Relaxed structures: P63/mmc Zn(0001) on Im-3m Cs(110)

18 cells of Zn(0001) on 4 of Cs(110), with [11-20] along [1-1-1]; the film is strained by +1.8% and −2.1% in the plane and +0.7% along its normal. The learned potential PET-MAD placed the film on the substrate, for up to three pairs of terminations. DFT then relaxed up to 6 Å on each side of the interface, with the rest of the substrate held and the rest of the film rigid, and the same atoms of each slab alone.

The interface (Cs12Zn90), relaxed in r2SCAN+rVV10:
102
Lattice="5.3352 0 0 -1.7784 20.1203 0 0 0 34.56" pbc="T T F"
Cs 0.001 -0.001 6.682
Cs 3.558 5.029 6.682
Cs 1.78 10.059 6.682
Cs 0.001 15.089 6.682
Cs 1.778 2.515 11.032
Cs 0 7.545 11.032
Cs 3.557 12.575 11.032
Cs 1.778 17.605 11.032
Cs 4.749 0.461 15.397
Cs 2.557 5.513 15.397
Cs 1.057 10.629 15.394
Cs -0.392 15.657 15.387
Zn 3.308 2.235 18.532
Zn 4.604 4.46 18.528
Zn 0.539 6.701 18.533
Zn 4.499 8.941 18.508
Zn -0.939 13.409 18.524
Zn 1.733 13.406 18.47
Zn -1.039 17.883 18.525
Zn 1.63 17.879 18.466
Zn 0.25 20.116 18.508
Zn 0.649 2.225 18.56
Zn 1.831 8.927 18.596
Zn 3.118 11.17 18.569
Zn 3.005 15.65 18.586
Zn 1.925 4.463 18.698
Zn 3.222 6.705 18.68
Zn 0.44 11.184 18.733
Zn 0.354 15.641 18.737
Zn 2.911 20.109 18.759
Zn 4.625 2.983 20.949
Zn 4.532 7.463 20.95
Zn 3.043 14.165 20.943
Zn 0.28 18.634 20.936
Zn 0.682 0.749 20.98
Zn 3.33 0.753 20.97
Zn 1.958 2.978 20.959
Zn 0.567 5.223 20.972
Zn 3.249 5.216 20.988
Zn 1.854 7.458 20.967
Zn 0.476 9.687 20.984
Zn 3.146 9.692 20.962
Zn -0.918 11.937 20.957
Zn 1.766 11.937 20.969
Zn 0.379 14.154 20.982
Zn -1.013 16.405 20.97
Zn 1.666 16.407 20.966
Zn 2.946 18.624 20.972
Zn 0.649 2.232 23.283
Zn 3.317 2.232 23.283
Zn 1.934 4.468 23.283
Zn 4.601 4.468 23.283
Zn 0.551 6.703 23.283
Zn 3.218 6.703 23.283
Zn 1.835 8.939 23.283
Zn 4.503 8.939 23.283
Zn 0.452 11.175 23.283
Zn 3.119 11.175 23.283
Zn -0.931 13.41 23.283
Zn 1.736 13.41 23.283
Zn 0.353 15.646 23.283
Zn 3.021 15.646 23.283
Zn -1.03 17.881 23.283
Zn 1.637 17.881 23.283
Zn 0.254 20.117 23.283
Zn 2.922 20.117 23.283
Zn 0.66 0.746 25.581
Zn 3.328 0.746 25.581
Zn 1.945 2.982 25.581
Zn 4.612 2.982 25.581
Zn 0.561 5.217 25.581
Zn 3.229 5.217 25.581
Zn 1.846 7.453 25.581
Zn 4.513 7.453 25.581
Zn 0.463 9.688 25.581
Zn 3.13 9.688 25.581
Zn -0.92 11.924 25.581
Zn 1.747 11.924 25.581
Zn 0.364 14.16 25.581
Zn 3.032 14.16 25.581
Zn -1.019 16.395 25.581
Zn 1.648 16.395 25.581
Zn 0.265 18.631 25.581
Zn 2.933 18.631 25.581
Zn 2.009 0.011 27.965
Zn 4.676 0.011 27.965
Zn 0.626 2.246 27.965
Zn 3.293 2.246 27.965
Zn 1.91 4.482 27.965
Zn 4.578 4.482 27.965
Zn 0.527 6.718 27.965
Zn 3.194 6.718 27.965
Zn 1.811 8.953 27.965
Zn 4.479 8.953 27.965
Zn 0.428 11.189 27.965
Zn 3.096 11.189 27.965
Zn -0.955 13.424 27.965
Zn 1.712 13.424 27.965
Zn 0.329 15.66 27.965
Zn 2.997 15.66 27.965
Zn -1.054 17.895 27.965
Zn 1.614 17.895 27.965

The strained slab of P63/mmc Zn(0001) alone (Zn90), relaxed in r2SCAN+rVV10:
90
Lattice="5.3352 0 0 -1.7784 20.1203 0 0 0 22.4" pbc="T T F"
Zn 2.027 0.001 6.465
Zn 4.694 0.001 6.465
Zn 0.644 2.237 6.463
Zn 3.311 2.237 6.464
Zn 1.928 4.472 6.465
Zn 4.596 4.472 6.465
Zn 0.545 6.708 6.464
Zn 3.212 6.707 6.465
Zn 1.829 8.943 6.464
Zn 4.496 8.943 6.465
Zn 0.445 11.179 6.469
Zn 3.113 11.179 6.464
Zn -0.938 13.415 6.464
Zn 1.73 13.415 6.465
Zn 0.347 15.65 6.466
Zn 3.015 15.65 6.466
Zn -1.036 17.886 6.464
Zn 1.632 17.886 6.464
Zn 0.677 0.749 8.861
Zn 3.345 0.749 8.862
Zn 1.961 2.985 8.862
Zn 4.629 2.985 8.862
Zn 0.578 5.22 8.862
Zn 3.246 5.22 8.863
Zn 1.863 7.455 8.862
Zn 4.53 7.455 8.862
Zn 0.479 9.691 8.862
Zn 3.147 9.691 8.864
Zn -0.904 11.927 8.862
Zn 1.764 11.927 8.862
Zn 0.38 14.163 8.863
Zn 3.048 14.162 8.863
Zn -1.003 16.398 8.862
Zn 1.665 16.398 8.862
Zn 0.282 18.634 8.862
Zn 2.95 18.634 8.863
Zn 0.657 2.23 11.194
Zn 3.325 2.23 11.194
Zn 1.942 4.466 11.194
Zn 4.609 4.466 11.194
Zn 0.559 6.701 11.194
Zn 3.226 6.701 11.194
Zn 1.843 8.937 11.194
Zn 4.511 8.937 11.194
Zn 0.46 11.173 11.194
Zn 3.127 11.173 11.194
Zn -0.923 13.408 11.194
Zn 1.744 13.408 11.194
Zn 0.361 15.644 11.194
Zn 3.029 15.644 11.194
Zn -1.022 17.879 11.194
Zn 1.645 17.879 11.194
Zn 0.262 20.115 11.194
Zn 2.93 20.115 11.194
Zn 0.668 0.744 13.491
Zn 3.336 0.744 13.491
Zn 1.953 2.98 13.491
Zn 4.62 2.98 13.491
Zn 0.57 5.215 13.491
Zn 3.237 5.215 13.491
Zn 1.854 7.451 13.491
Zn 4.521 7.451 13.491
Zn 0.471 9.687 13.491
Zn 3.138 9.687 13.491
Zn -0.912 11.922 13.491
Zn 1.755 11.922 13.491
Zn 0.372 14.158 13.491
Zn 3.04 14.158 13.491
Zn -1.011 16.393 13.491
Zn 1.656 16.393 13.491
Zn 0.273 18.629 13.491
Zn 2.941 18.629 13.491
Zn 2.017 0.009 15.875
Zn 4.684 0.009 15.875
Zn 0.634 2.244 15.875
Zn 3.301 2.244 15.875
Zn 1.918 4.48 15.875
Zn 4.586 4.48 15.875
Zn 0.535 6.716 15.875
Zn 3.203 6.716 15.875
Zn 1.819 8.951 15.875
Zn 4.487 8.951 15.875
Zn 0.436 11.187 15.875
Zn 3.104 11.187 15.875
Zn -0.947 13.422 15.875
Zn 1.72 13.422 15.875
Zn 0.337 15.658 15.875
Zn 3.005 15.658 15.875
Zn -1.046 17.894 15.875
Zn 1.622 17.894 15.875
